Relaxed surfaces of Co2AsMn (P4/nmm)

Miller indices refer to the conventional cell with roughly a = 3.8 Å, c = 14.9 Å. A slab's termination, or an adsorbate's site, needn't be the most stable one. Unless it was free, the lattice is the bulk crystal's, which may come from another functional.

A (001) slab (4 As, 8 Co and 4 Mn atoms, net moment 9.3 μB), relaxed in r2SCAN with the first 4 atoms held:
16
Lattice="3.8154 0 0 0 3.8154 0 0 0 26.6486" pbc="T T F"
Co 0 0 11.936
Co 1.908 1.908 11.936
As 0 1.908 13.44
Mn 1.908 0 13.764
As 1.908 0 7.322
Mn 0 1.908 7.305
Co 0 0 8.98
Co 1.908 1.908 8.98
Co 0 1.908 10.435
Co 1.908 0 10.472
Mn 0 1.908 15.938
As 1.908 0 16.301
Co 0 0 17.716
Co 1.908 1.908 17.716
As 0 1.908 19.222
Mn 1.908 0 19.358
